Relaxed point defects in CsDySSe (P63mc)

Each is one defect in a periodic cell, named by the atoms that it adds and removes. Nearby atoms may have rearranged, and its site needn't be the most stable one. Unless it was free, the lattice is the bulk crystal's, which may come from another functional.

Cs in place of one S atom (Cs15Dy14S13Se14, charge +2, atomic moments summing to 0.5 μB), relaxed in r2SCAN+rVV10:
56
Lattice="8.2447 7.1401 0 -2.0612 10.7102 0 0 0 16.3072" pbc="T T T"
Dy 4.178 7.239 0.008
Dy 1.941 10.706 0.007
Dy 4.121 14.275 0.028
S 2.103 5.833 1.37
S 6.268 5.981 1.393
S -0.106 9.497 1.389
S 4.137 9.586 1.391
S 6.202 12.957 1.369
S 2.002 13.122 1.38
Cs -0.005 2.491 1.524
Cs 2.064 8.324 3.913
Cs 4.125 11.928 3.948
Cs 4.143 4.734 3.959
Cs 6.146 15.443 3.962
Cs 6.013 8.229 4.132
Cs 0.166 11.788 4.123
Cs 0.004 5.006 4.168
Se -0.002 2.388 6.438
Se 2.093 5.978 6.542
Se 0.003 9.481 6.527
Se 4.087 9.533 6.529
Se 6.171 5.926 6.554
Se 2.08 13.095 6.551
Se 6.158 13.112 6.563
Dy 2.071 3.579 8.11
Dy 4.125 7.155 8.148
Dy -2.057 10.7 8.102
Dy 2.053 10.705 8.141
Dy 6.171 10.716 8.108
Dy 0.01 7.137 8.152
Dy 4.119 14.281 8.166
S 0.011 4.733 9.521
S 6.207 8.352 9.516
S -0.026 11.902 9.516
S 4.117 4.783 9.564
S 2.065 8.332 9.568
S 4.107 11.878 9.563
S 6.209 15.471 9.561
Cs -0.004 2.379 12.028
Cs 6.291 6.025 11.977
Cs 6.188 12.977 11.976
Cs 1.946 13.144 11.969
Cs 2.011 5.971 12.064
Cs 4.137 9.455 12.06
Cs 0.056 9.556 12.06
Se 4.377 4.941 14.55
Se 3.84 12.02 14.535
Se 6.231 15.185 14.548
Se 2.075 8.327 14.73
Se 0.006 4.624 14.798
Se 6.311 8.412 14.834
Se -0.138 11.955 14.809
Dy 2.474 3.776 15.96
Dy 5.755 10.925 15.975
Dy 6.191 17.385 15.982
Dy 0.063 7.03 16.304

Cs in place of one Se atom (Cs15Dy14S14Se13, charge +1), relaxed in r2SCAN+rVV10:
56
Lattice="8.2447 7.1401 0 -2.0612 10.7102 0 0 0 16.3072" pbc="T T T"
S 6.18 5.925 1.349
S 6.17 13.091 1.343
S -0.001 2.375 1.425
S 2.084 5.959 1.361
S 0.001 9.486 1.37
S 4.099 9.516 1.369
S 2.072 13.084 1.355
Cs 0.019 4.924 3.688
Cs 6.058 8.247 3.715
Cs 0.112 11.799 3.733
Cs 4.16 4.744 3.897
Cs 4.109 11.914 3.901
Cs 6.162 15.415 3.891
Cs 2.055 8.317 3.954
Cs -0.021 2.461 6.461
Se 2.076 5.81 6.508
Se 6.28 6.002 6.49
Se -0.11 9.526 6.499
Se 4.155 9.55 6.483
Se 6.219 12.934 6.498
Se 2 13.097 6.493
Dy 0.052 7.035 8.072
Dy 4.179 7.205 8.069
Dy 1.962 10.691 8.075
Dy 4.12 14.271 8.056
Dy 2.429 3.72 8.375
Dy 5.803 10.888 8.366
Dy 6.195 17.434 8.401
S 0.006 4.646 9.435
S 6.298 8.416 9.396
S -0.119 11.957 9.43
S 2.078 8.33 9.497
S 4.315 4.899 9.642
S 6.221 15.229 9.645
S 3.901 12.005 9.654
Cs 2.024 5.961 12.041
Cs 0.053 9.532 12.048
Cs -0.004 2.381 12.051
Cs 6.255 5.999 12.108
Cs 4.126 9.457 12.051
Cs 6.194 12.991 12.119
Cs 1.983 13.118 12.126
Se 4.124 4.768 14.647
Se 2.067 8.322 14.647
Se 6.202 15.456 14.645
Se 0.014 4.734 14.678
Se 6.2 8.336 14.677
Se -0.017 11.889 14.678
Se 4.11 11.874 14.65
Dy 0.009 7.132 16.23
Dy 4.123 7.138 16.235
Dy 2.057 10.695 16.241
Dy 4.122 14.269 16.225
Dy 2.076 3.568 16.252
Dy 6.173 10.706 16.252
Dy 6.186 17.826 16.253

Cs in place of one Se atom (Cs15Dy14S14Se13, charge +3), relaxed in r2SCAN+rVV10:
56
Lattice="8.2447 7.1401 0 -2.0612 10.7102 0 0 0 16.3072" pbc="T T T"
S -0.001 2.379 1.444
S 6.18 5.932 1.354
S 2.084 5.968 1.374
S 0.005 9.49 1.374
S 4.095 9.529 1.373
S 2.078 13.096 1.355
S 6.171 13.101 1.354
Cs 0.011 4.927 3.654
Cs 6.036 8.253 3.653
Cs 0.141 11.807 3.655
Cs 4.164 4.758 3.836
Cs 4.108 11.932 3.834
Cs 6.165 15.435 3.835
Cs 2.064 8.328 3.886
Cs -0.002 2.381 6.377
Se 2.1 5.829 6.534
Se 6.302 6.033 6.532
Se -0.122 9.546 6.534
Se 4.204 9.612 6.535
Se 6.199 12.945 6.538
Se 1.933 13.148 6.532
Dy 4.126 14.278 8.036
Dy 0.07 7.035 8.085
Dy 4.187 7.247 8.081
Dy 1.941 10.707 8.083
Dy 2.411 3.771 8.439
Dy 5.835 10.906 8.439
Dy 6.192 17.448 8.438
S 0.015 4.621 9.411
S 6.305 8.405 9.41
S -0.119 11.957 9.418
S 2.067 8.328 9.463
S 4.35 4.909 9.624
S 3.884 12.017 9.629
S 6.208 15.202 9.626
Cs 2.028 5.973 12.147
Cs 0.042 9.538 12.147
Cs 4.124 9.474 12.146
Cs 0.002 2.379 12.157
Cs 6.246 5.99 12.21
Cs 6.194 13.018 12.21
Cs 1.997 13.118 12.21
Se 0.014 4.74 14.696
Se 4.121 4.775 14.663
Se 2.066 8.328 14.659
Se 6.2 8.345 14.696
Se -0.017 11.899 14.695
Se 4.114 11.883 14.664
Se 6.207 15.465 14.665
Dy 0.011 7.137 16.244
Dy 4.122 7.146 16.244
Dy 2.057 10.703 16.245
Dy 4.125 14.279 16.233
Dy 2.073 3.576 16.265
Dy -2.057 10.696 16.265
Dy 6.174 10.714 16.265

Cs in place of one Se atom (Cs15Dy14S14Se13, charge +2, atomic moments summing to 0.5 μB), relaxed in r2SCAN+rVV10:
56
Lattice="8.2447 7.1401 0 -2.0612 10.7102 0 0 0 16.3072" pbc="T T T"
S 6.179 5.925 1.346
S 2.073 13.085 1.349
S 6.17 13.09 1.342
S -0.001 2.372 1.428
S 2.084 5.959 1.361
S 0.003 9.483 1.367
S 4.097 9.518 1.366
Cs 0.014 4.922 3.662
Cs 6.049 8.248 3.677
Cs 0.125 11.8 3.686
Cs 4.16 4.747 3.861
Cs 2.061 8.318 3.917
Cs 4.106 11.92 3.864
Cs 6.163 15.418 3.857
Cs -0.01 2.426 6.419
Se 2.088 5.813 6.517
Se 6.29 6.014 6.5
Se -0.118 9.531 6.507
Se 4.179 9.576 6.501
Se 6.212 12.932 6.512
Se 1.963 13.116 6.506
Dy 4.12 14.272 8.043
Dy 0.058 7.031 8.072
Dy 4.184 7.22 8.069
Dy 1.949 10.694 8.073
Dy 2.424 3.74 8.407
Dy 5.811 10.894 8.398
Dy 6.192 17.432 8.413
S 0.007 4.622 9.409
S 6.302 8.407 9.395
S -0.122 11.951 9.42
S 2.074 8.323 9.474
S 4.334 4.903 9.633
S 3.888 12.006 9.641
S 6.219 15.209 9.632
Cs -0.002 2.374 12.094
Cs 2.024 5.963 12.085
Cs 0.049 9.529 12.088
Cs 4.124 9.459 12.09
Cs 6.253 5.99 12.152
Cs 6.191 13.001 12.159
Cs 1.989 13.115 12.162
Se 4.122 4.768 14.647
Se 2.066 8.32 14.646
Se 4.111 11.873 14.65
Se 6.205 15.456 14.648
Se 0.013 4.731 14.678
Se 6.2 8.336 14.679
Se -0.018 11.889 14.679
Dy 2.075 3.568 16.249
Dy 0.009 7.129 16.229
Dy 4.122 7.138 16.231
Dy 2.056 10.694 16.236
Dy 6.173 10.705 16.25
Dy 4.122 14.269 16.221
Dy 6.186 17.826 16.251

Cs in place of one Dy atom (Cs15Dy13S14Se14, charge -2), relaxed in r2SCAN+rVV10:
56
Lattice="8.2447 7.1401 0 -2.0612 10.7102 0 0 0 16.3072" pbc="T T T"
Cs 0.002 0.001 0.197
S 2.059 5.955 1.335
S 4.203 9.536 1.391
S 2.033 13.02 1.393
S 6.134 13.153 1.396
S 0.021 2.855 1.586
S 5.762 5.726 1.586
S 0.408 9.272 1.584
Cs 6.25 8.329 3.819
Cs -0.033 11.846 3.819
Cs 6.156 15.532 3.816
Cs 3.891 4.618 3.931
Cs -0.008 5.03 3.934
Cs 2.305 8.202 3.931
Cs 4.121 11.904 3.86
Se 0.017 2.397 6.493
Se 6.161 5.96 6.493
Se 0.002 9.499 6.493
Se 4.15 9.532 6.524
Se 2.05 13.062 6.527
Se 6.161 13.113 6.526
Se 2.06 5.952 6.592
Dy 0.002 0.002 8.102
Dy 2.066 3.557 8.133
Dy -0.013 7.146 8.132
Dy 4.134 7.155 8.131
Dy 2.054 10.695 8.105
Dy 6.202 10.711 8.105
Dy 4.116 14.297 8.103
S 0.013 4.746 9.531
S 4.134 4.779 9.529
S 2.046 8.328 9.532
S 6.196 8.345 9.536
S 0.011 11.886 9.537
S 4.126 11.901 9.478
S 6.171 15.472 9.536
Cs 2.066 5.948 12.099
Cs 3.972 9.606 12.064
Cs 6.19 12.924 12.061
Cs 2.213 13.18 12.063
Cs 0.027 2.331 12.157
Cs 6.216 6 12.153
Cs -0.055 9.526 12.155
Se 5.953 8.494 14.528
Se 0.262 12.027 14.528
Se 6.158 15.192 14.528
Se 0.045 4.732 14.635
Se 4.134 4.81 14.635
Se 2.015 8.309 14.637
Se 4.129 11.899 14.689
Dy 2.066 3.576 16.264
Dy 0.001 7.137 16.261
Dy 4.121 7.14 16.26
Dy 2.075 10.686 16.259
Dy 6.206 10.737 16.26
Dy 4.095 14.284 16.257

Cs in place of one Dy atom (Cs15Dy13S14Se14, charge -1, atomic moments summing to 0.6 μB), relaxed in r2SCAN+rVV10:
56
Lattice="8.2447 7.1401 0 -2.0612 10.7102 0 0 0 16.3072" pbc="T T T"
Dy 0.037 7.123 0.005
Cs -2.057 10.699 0.144
Dy 4.027 14.29 0.051
S 2.06 5.94 1.351
S 4.202 9.542 1.377
S 2.01 13.016 1.401
S 6.14 13.15 1.395
S 0.023 2.823 1.55
S 5.768 5.756 1.585
S 0.405 9.293 1.568
Cs 6.239 8.339 3.849
Cs -0.036 11.851 3.854
Cs 4.119 11.901 3.89
Cs 6.162 15.527 3.851
Cs 3.908 4.629 3.963
Cs -0.01 4.987 3.956
Cs 2.283 8.215 3.957
Se 0.017 2.393 6.492
Se 6.163 5.962 6.49
Se 0.003 9.501 6.493
Se 4.151 9.529 6.522
Se 2.051 13.061 6.523
Se 6.164 13.113 6.519
Se 2.06 5.952 6.589
Dy 0.001 0.003 8.098
Dy 2.069 3.553 8.128
Dy -0.013 7.146 8.125
Dy 4.136 7.155 8.129
Dy 2.055 10.696 8.101
Dy 6.204 10.71 8.098
Dy 4.117 14.297 8.094
S 0.02 4.743 9.528
S 4.136 4.778 9.527
S 2.045 8.328 9.535
S 6.199 8.345 9.541
S 0.01 11.883 9.541
S 4.129 11.902 9.478
S 6.169 15.476 9.537
Cs 3.978 9.611 12.034
Cs 6.21 12.94 11.98
Cs 2.204 13.182 12.019
Cs 0.028 2.338 12.132
Cs 2.077 5.948 12.082
Cs 6.195 5.993 12.112
Cs -0.046 9.512 12.11
Se 5.936 8.492 14.528
Se 0.296 12.019 14.528
Se 0.026 4.757 14.63
Se 4.136 4.793 14.648
Se 2.009 8.322 14.643
Se 6.124 15.121 14.557
Se 4.174 11.979 14.671
Dy 2.063 3.59 16.262
Dy 4.109 7.148 16.263
Dy 2.089 10.668 16.292
Dy 6.21 10.745 16.271

Dy in place of one S atom (Cs14Dy15S13Se14, charge +1, atomic moments summing to 1.2 μB), relaxed in r2SCAN+rVV10:
56
Lattice="8.2447 7.1401 0 -2.0612 10.7102 0 0 0 16.3072" pbc="T T T"
S 6.32 6.116 1.303
S -0.149 9.695 1.292
S 2.06 5.981 1.395
S 4.108 9.523 1.416
S 2.063 13.117 1.411
S 6.191 13.115 1.39
Dy -0.023 0.723 2.076
Cs 4.168 4.816 3.924
Cs 1.954 8.369 3.922
Cs 4.162 11.919 3.947
Cs 0.015 4.779 3.956
Cs 6.178 15.379 4.043
Cs 5.885 8.409 4.218
Cs 0.259 11.999 4.206
Se -0.012 2.381 6.529
Se 2.071 5.972 6.506
Se 6.184 5.953 6.56
Se -0.009 9.535 6.556
Se 4.05 9.563 6.588
Se 2.118 13.137 6.588
Se 6.181 13.082 6.556
Dy -0.002 0.015 8.143
Dy 2.064 3.596 8.121
Dy 0.004 7.143 8.123
Dy 4.108 7.145 8.143
Dy 6.182 10.717 8.14
Dy 2.04 10.736 8.173
Dy 4.152 14.298 8.168
S 0.021 4.77 9.529
S 4.111 4.781 9.552
S 2.053 8.324 9.55
S 6.173 8.344 9.554
S -0.001 11.935 9.562
S 4.125 11.906 9.559
S 6.205 15.472 9.572
Cs 0.011 2.43 12.011
Cs 6.156 5.944 12.005
Cs 0.027 9.511 12.006
Cs 4.027 9.566 12.044
Cs 6.21 12.95 12.021
Cs 2.155 13.166 12.048
Cs 2.052 5.958 12.101
Se 6.079 8.408 14.526
Se 0.119 11.988 14.538
Se 6.178 15.24 14.507
Se 4.169 4.802 14.715
Se 2.024 8.367 14.708
Se 4.139 11.904 14.712
Se 0.011 4.719 14.755
Dy 6.201 17.75 15.564
Dy 2.132 3.614 16.254
Dy 0 7.115 16.268
Dy 4.099 7.209 16.262
Dy 6.161 10.697 16.288
Dy 2.068 10.757 16.27
Dy 4.141 14.254 16.271

Dy in place of one S atom (Cs14Dy15S13Se14, charge +3, atomic moments summing to 1.3 μB), loosely relaxed in r2SCAN+rVV10:
56
Lattice="8.2447 7.1401 0 -2.0612 10.7102 0 0 0 16.3072" pbc="T T T"
Dy 1.679 10.654 0.12
Dy 6.111 17.509 0.086
Dy 4.106 7.101 0.156
Dy -0.191 3.345 0.259
S 6.388 12.638 1.123
S 2.006 5.604 1.309
S 2.293 13.032 1.385
S 6.143 5.811 1.492
S -0.132 9.285 1.476
S 3.691 9.371 1.653
Cs 4.083 4.706 4.049
Cs 6.175 8.312 4.042
Cs 0.027 11.866 4.017
Cs 0.022 4.734 4.135
Cs 1.911 8.175 4.137
Cs 4.171 11.9 4.083
Cs 6.139 15.361 4.076
Se 0.009 2.373 6.532
Se 6.19 5.942 6.517
Se -0.016 9.51 6.544
Se 4.124 9.526 6.515
Se 2.072 13.087 6.538
Se 2.06 5.918 6.582
Se 6.223 13.081 6.578
Dy 2.072 3.558 8.136
Dy 4.141 7.155 8.093
Dy -2.055 10.698 8.105
Dy 2.07 10.716 8.113
Dy 6.195 10.712 8.142
Dy 4.145 14.278 8.132
Dy 0.027 7.141 8.178
S 4.179 4.793 9.508
S 6.188 8.339 9.519
S 2.099 8.371 9.529
S -0.015 11.88 9.53
S 0.039 4.749 9.585
S 4.116 11.906 9.562
S 6.223 15.463 9.561
Cs 2.277 6.113 11.912
Cs 6.382 6.051 11.909
Cs 1.88 13.244 11.87
Cs -0.028 2.344 11.966
Cs 4.184 9.535 11.991
Cs 0.107 9.58 12.032
Cs 6.187 13.038 12.012
Se 0.445 4.798 14.422
Se 3.594 12.096 14.499
Se 4.593 5.068 14.557
Se 6.31 15.378 14.652
Se 2.201 8.412 14.772
Se -0.335 12.017 14.984
Se 6.296 8.58 15.122
Dy 2.822 3.669 15.935
Dy 0.161 7.052 16.152
Dy 5.015 10.705 16.239
Dy 4.302 14.259 16.257

Dy in place of one S atom (Cs14Dy15S13Se14, charge +5), relaxed in r2SCAN+rVV10:
56
Lattice="8.2447 7.1401 0 -2.0612 10.7102 0 0 0 16.3072" pbc="T T T"
Dy 0.128 7.009 0.123
Dy 4.174 7.308 0.104
Dy -0.075 2.346 0.222
Dy 1.899 10.66 0.151
Dy 4.116 14.287 0.209
S 2.221 5.888 1.405
S 6.339 6.047 1.388
S -0.155 9.418 1.395
S 4.164 9.694 1.364
S 6.168 12.932 1.387
S 1.953 13.177 1.429
Cs 4.163 4.773 4.113
Cs 2.068 8.337 4.1
Cs 4.109 11.924 4.108
Cs 6.166 15.437 4.109
Cs 0.025 4.779 4.151
Cs 6.161 8.34 4.16
Cs -0.002 11.872 4.156
Se 0 2.383 6.53
Se 2.071 5.959 6.539
Se -0.003 9.509 6.539
Se 4.115 9.527 6.543
Se 2.053 13.088 6.549
Se 6.184 5.964 6.558
Se 6.193 13.087 6.554
Dy 2.068 3.579 8.113
Dy 0.016 7.135 8.13
Dy 4.121 7.159 8.132
Dy -2.056 10.706 8.118
Dy 2.049 10.702 8.125
Dy 6.18 10.711 8.117
Dy 4.124 14.282 8.118
S 0.023 4.749 9.536
S 4.131 4.791 9.536
S 6.19 8.353 9.541
S -0.014 11.893 9.533
S 4.095 11.892 9.534
S 6.207 15.451 9.54
S 2.062 8.332 9.564
Cs 6.298 5.991 11.835
Cs 6.16 12.954 11.824
Cs 1.96 13.181 11.826
Cs 0.017 2.384 11.867
Cs 4.094 9.501 11.945
Cs 2.049 5.982 11.955
Cs 0.031 9.523 11.951
Se 4.556 5.071 14.612
Se 3.566 12.123 14.614
Se 6.254 14.896 14.595
Se 2.058 8.336 14.822
Se 6.362 8.477 14.881
Se 0.052 4.511 14.954
Se -0.223 11.995 14.994
Dy 5.545 11.099 15.92
Dy 6.203 17.096 15.947
Dy 2.685 3.939 16.009

Dy in place of one S atom (Cs14Dy15S13Se14, charge -1, atomic moments summing to 1.4 μB), relaxed in r2SCAN+rVV10:
56
Lattice="8.2447 7.1401 0 -2.0612 10.7102 0 0 0 16.3072" pbc="T T T"
S 2.043 5.787 1.338
S 6.203 12.93 1.332
S 6.173 5.899 1.38
S 4.046 9.418 1.368
S -0.028 9.47 1.406
S 2.139 13.012 1.356
Dy 0.011 3.886 1.601
Cs 4.094 4.697 3.86
Cs 2.08 8.292 3.882
Cs 6.16 8.296 3.877
Cs 4.169 11.833 3.869
Cs 0.028 11.879 3.886
Cs 6.122 15.455 3.87
Cs -0.005 5.127 4.378
Se -0.003 2.404 6.533
Se 6.175 5.936 6.54
Se 0.003 9.49 6.516
Se 4.129 9.517 6.535
Se 2.068 13.094 6.538
Se 2.128 5.982 6.619
Se 6.115 13.124 6.616
Dy 2.062 3.556 8.14
Dy -2.054 10.712 8.095
Dy 2.074 10.707 8.109
Dy 6.181 10.71 8.144
Dy 0.001 7.153 8.172
Dy 4.16 7.154 8.161
Dy 4.096 14.289 8.172
S 2.069 8.331 9.55
S -0.001 11.876 9.528
S 0.007 4.755 9.56
S 4.114 4.775 9.58
S 6.215 8.339 9.552
S 4.12 11.889 9.576
S 6.2 15.476 9.552
Cs 6.281 5.941 12.026
Cs 2.009 13.084 12.003
Cs -0.014 2.367 12.109
Cs 2.019 5.907 12.131
Cs 0.024 9.47 12.069
Cs 4.088 9.471 12.064
Cs 6.223 13.055 12.135
Se 4.309 4.795 14.499
Se 3.963 11.942 14.508
Se 6.126 8.22 14.599
Se 2.05 8.27 14.628
Se 0.012 11.787 14.587
Se 6.224 15.469 14.644
Se -0.001 4.573 14.87
Dy 2.44 3.473 15.985
Dy 5.81 10.594 16.01
Dy 4.07 7.03 16.241
Dy 8.209 7.142 16.241
Dy 4.231 14.236 16.242
Dy -0.001 7.128 16.265
Dy 1.998 10.625 16.255

Dy in place of one S atom (Cs14Dy15S13Se14, charge +2, atomic moments summing to 0.5 μB), loosely relaxed in r2SCAN+rVV10:
56
Lattice="8.2447 7.1401 0 -2.0612 10.7102 0 0 0 16.3072" pbc="T T T"
Dy 5.019 10.695 0.009
Dy 4.124 7.099 0.124
Dy 1.74 10.646 0.09
Dy 6.119 17.556 0.071
Dy -0.215 3.394 0.269
S 6.367 12.723 1.141
S 1.995 5.647 1.307
S 2.338 13.004 1.397
S 6.156 5.812 1.478
S -0.118 9.329 1.47
S 3.67 9.306 1.684
Cs 4.083 4.708 4.006
Cs 6.168 8.294 4.003
Cs 0.028 11.862 3.971
Cs 6.134 15.351 4.025
Cs 0.016 4.712 4.087
Cs 1.871 8.151 4.107
Cs 4.181 11.875 4.061
Se 0.006 2.37 6.53
Se 6.189 5.933 6.516
Se -0.02 9.507 6.539
Se 4.118 9.516 6.511
Se 2.072 13.084 6.53
Se 2.055 5.91 6.578
Se 6.222 13.081 6.572
Dy 2.071 3.554 8.139
Dy 4.138 7.148 8.093
Dy -2.055 10.695 8.106
Dy 2.067 10.713 8.112
Dy 6.192 10.709 8.141
Dy 4.142 14.274 8.136
Dy 0.024 7.14 8.179
S 4.179 4.786 9.516
S 6.188 8.335 9.521
S 2.098 8.368 9.533
S -0.017 11.879 9.534
S 0.034 4.745 9.586
S 4.112 11.9 9.564
S 6.218 15.464 9.565
Cs 2.287 6.114 11.945
Cs 1.862 13.241 11.922
Cs -0.033 2.352 12.019
Cs 6.384 6.061 11.962
Cs 4.2 9.542 12.038
Cs 6.187 13.053 12.044
Cs 0.116 9.584 12.061
Se 0.415 4.845 14.415
Se 3.672 12.097 14.479
Se 4.546 5.034 14.564
Se 6.308 15.42 14.631
Se 2.201 8.403 14.756
Se -0.295 11.996 14.93
Se 6.289 8.58 15.105
Dy 2.795 3.616 16.008
Dy 0.136 7.066 16.171
Dy 4.325 14.259 16.223

Dy in place of one S atom (Cs14Dy15S13Se14, charge +4, atomic moments summing to 0.8 μB), loosely relaxed in r2SCAN+rVV10:
56
Lattice="8.2447 7.1401 0 -2.0612 10.7102 0 0 0 16.3072" pbc="T T T"
Dy 2.511 3.728 0.024
Dy 7.288 8.981 0.076
Dy 2.125 10.734 0.118
Dy 4.046 14.546 0.083
Dy 0.276 6.931 0.238
S 4.648 9.701 1.119
S 6.47 6.394 1.151
S 2.388 5.95 1.484
S 2.201 13.132 1.514
S 0.267 9.324 1.615
S 6.123 13.408 1.56
Cs 0.016 4.793 4.081
Cs 4.253 4.769 4.121
Cs 2.217 8.31 4.148
Cs -0.007 11.901 4.076
Cs 4.173 11.854 4.076
Cs 6.152 15.59 4.137
Cs 6.141 8.344 4.164
Se -0.025 2.376 6.515
Se 2.076 5.945 6.527
Se 0.002 9.527 6.525
Se 2.053 13.071 6.508
Se 6.178 13.089 6.519
Se 6.154 5.991 6.596
Se 4.13 9.519 6.597
Dy 2.056 3.565 8.083
Dy -0.001 7.133 8.097
Dy 8.23 7.138 8.142
Dy 2.035 10.706 8.118
Dy 6.179 10.71 8.138
Dy 4.108 14.276 8.098
Dy 4.103 7.154 8.192
S 0.027 4.746 9.51
S 4.088 4.757 9.523
S -0.028 11.887 9.513
S 4.072 11.923 9.511
S 6.2 15.428 9.518
S 2.006 8.332 9.556
S 6.183 8.342 9.598
Cs 6.154 12.884 11.825
Cs 0.06 2.415 11.944
Cs 6.234 5.757 11.892
Cs 3.937 9.607 11.933
Cs 1.852 13.174 11.86
Cs 1.969 6.001 11.997
Cs -0.08 9.554 11.983
Se 6.068 8.257 14.247
Se 3.556 12.185 14.537
Se 4.203 4.899 14.627
Se 6.303 14.744 14.635
Se 1.931 8.396 14.794
Se 0.067 4.367 15.206
Se -0.286 11.956 15.191
Dy 5.715 11.691 15.972
Dy 4.145 7.304 16.113
Dy -1.534 9.776 16.148

Dy in place of one Se atom (Cs14Dy15S14Se13, charge +1, atomic moments summing to 1.7 μB), loosely relaxed in r2SCAN+rVV10:
56
Lattice="8.2447 7.1401 0 -2.0612 10.7102 0 0 0 16.3072" pbc="T T T"
S 2.098 5.966 1.316
S 6.144 13.109 1.314
S 0 2.401 1.38
S 6.178 5.939 1.372
S -0.002 9.487 1.391
S 4.124 9.522 1.375
S 2.062 13.09 1.368
Cs -0.003 5 3.518
Cs 4.119 4.716 3.898
Cs 2.086 8.297 3.909
Cs 6.166 8.285 3.885
Cs 0.029 11.861 3.871
Cs 4.135 11.858 3.897
Cs 6.142 15.441 3.905
Dy 0.011 3.79 6.487
Se 2.062 5.798 6.55
Se 6.196 5.924 6.52
Se -0.04 9.487 6.506
Se 4.098 9.463 6.551
Se 6.194 12.939 6.555
Se 2.093 13.048 6.55
Dy 0.01 7.14 8.107
Dy 4.125 7.068 8.132
Dy 8.216 7.123 8.143
Dy 1.999 10.64 8.122
Dy 4.199 14.25 8.129
Dy 2.427 3.456 8.444
Dy 5.832 10.601 8.425
S 0.006 4.539 9.267
S 2.046 8.253 9.537
S 6.234 15.469 9.524
S 6.149 8.222 9.603
S -0.003 11.775 9.6
S 4.311 4.809 9.666
S 3.948 11.951 9.669
Cs -0.003 2.367 12.082
Cs 2.026 5.918 12.073
Cs 6.263 5.947 12.141
Cs 0.02 9.485 12.108
Cs 4.09 9.471 12.123
Cs 6.207 13.064 12.08
Cs 2.019 13.082 12.175
Se 4.119 4.779 14.645
Se 0.006 4.749 14.65
Se 2.071 8.328 14.66
Se 6.211 8.333 14.668
Se -0.013 11.878 14.68
Se 4.117 11.889 14.653
Se 6.191 15.469 14.663
Dy 2.072 3.557 16.237
Dy 0.003 7.155 16.21
Dy 4.147 7.152 16.249
Dy 6.174 10.704 16.239
Dy 4.1 14.286 16.238
Dy -2.058 10.702 16.286
Dy 2.059 10.703 16.274

Dy in place of one Se atom (Cs14Dy15S14Se13, charge +3), loosely relaxed in r2SCAN+rVV10:
56
Lattice="8.2447 7.1401 0 -2.0612 10.7102 0 0 0 16.3072" pbc="T T T"
S 6.18 5.941 1.338
S 0.002 9.519 1.345
S 4.05 9.552 1.314
S 2.114 13.122 1.303
S -0.007 2.359 1.415
S 2.073 5.957 1.405
S 6.187 13.076 1.357
Cs 5.864 8.344 3.526
Cs 0.306 11.925 3.524
Cs 6.18 15.386 3.726
Cs 0.015 4.754 3.809
Cs 4.177 4.797 3.85
Cs 4.146 11.935 3.828
Cs 1.979 8.35 3.869
Dy -0.002 0.796 5.896
Se 2.066 5.943 6.513
Se 4.204 9.559 6.494
Se 1.965 13.136 6.489
Se 6.191 13.072 6.508
Se 6.357 6.158 6.596
Se -0.181 9.709 6.575
Dy 0.002 7.069 8.118
Dy 4.071 7.249 8.136
Dy 2.068 10.781 8.115
Dy 4.143 14.258 8.094
Dy 2.204 3.679 8.242
Dy 6.095 10.785 8.226
Dy 6.189 17.769 8.863
S 0.015 4.72 9.467
S 4.21 4.839 9.498
S 2.005 8.393 9.455
S 4.095 11.944 9.517
S 6.115 8.405 9.63
S 0.081 11.977 9.625
S 6.176 15.276 9.634
Cs 2.052 5.964 12.113
Cs 4.066 9.533 12.147
Cs 0.002 2.448 12.201
Cs 6.153 5.924 12.218
Cs 0.051 9.5 12.196
Cs 6.207 13.013 12.171
Cs 2.102 13.132 12.157
Se 0.019 4.763 14.696
Se 4.105 4.764 14.666
Se 2.057 8.31 14.661
Se 6.179 8.339 14.671
Se -0.012 11.924 14.657
Se 4.135 11.897 14.654
Se 6.213 15.463 14.655
Dy 4.102 7.13 16.227
Dy 2.049 10.718 16.187
Dy 6.181 10.714 16.242
Dy 4.149 14.287 16.213
Dy 6.182 17.848 16.233
Dy 2.064 3.586 16.258
Dy 0.009 7.133 16.264

Dy in place of one Se atom (Cs14Dy15S14Se13, charge +5), relaxed in r2SCAN+rVV10:
56
Lattice="8.2447 7.1401 0 -2.0612 10.7102 0 0 0 16.3072" pbc="T T T"
Dy 2.069 10.712 0.002
S 0.028 2.398 1.411
S 2.086 5.981 1.384
S 6.208 5.971 1.372
S 0.012 9.51 1.421
S 4.157 9.534 1.376
S 2.08 13.09 1.414
S 6.219 13.087 1.356
Cs 0.062 4.826 3.704
Cs 4.175 4.806 3.739
Cs 6.198 8.332 3.659
Cs 2.158 8.351 3.782
Cs -0.011 11.862 3.81
Cs 4.208 11.897 3.753
Cs 6.149 15.357 3.764
Se 2.23 13.19 6.359
Se 2.195 5.918 6.5
Se 6.275 6.058 6.482
Se -0.074 9.124 6.468
Se 4.448 9.685 6.695
Se 6.279 12.596 6.78
Dy 7.503 9.807 7.323
Dy 1.931 10.644 7.738
S 1.477 1.465 7.836
Dy 4.128 14.26 8.013
Dy 4.186 7.253 8.123
Dy 2.561 3.848 8.167
Dy 0.142 6.934 8.167
Dy 6.182 17.194 8.234
Dy 5.472 11.072 8.998
S 0.065 4.356 9.33
S 2.102 8.433 9.405
S 6.426 8.459 9.366
S 4.413 4.94 9.567
S 3.322 12.123 9.634
S 6.253 15.037 9.624
Cs 2.066 5.983 12.196
Cs 0.05 9.549 12.22
Cs 0.079 2.342 12.274
Cs 6.261 5.983 12.261
Cs 4.089 9.501 12.294
Cs 6.182 13.03 12.364
Cs 1.961 13.225 12.39
Se 0.058 4.752 14.686
Se 4.15 4.81 14.718
Se 2.075 8.347 14.677
Se 6.223 8.352 14.684
Se 0.016 11.894 14.73
Se 4.11 11.903 14.706
Se 6.22 15.471 14.686
Dy 2.097 3.584 16.302
Dy 0.031 7.15 16.271
Dy 4.147 7.171 16.264
Dy -2.033 10.712 16.289
Dy 6.217 10.719 16.26
Dy 4.139 14.287 16.283
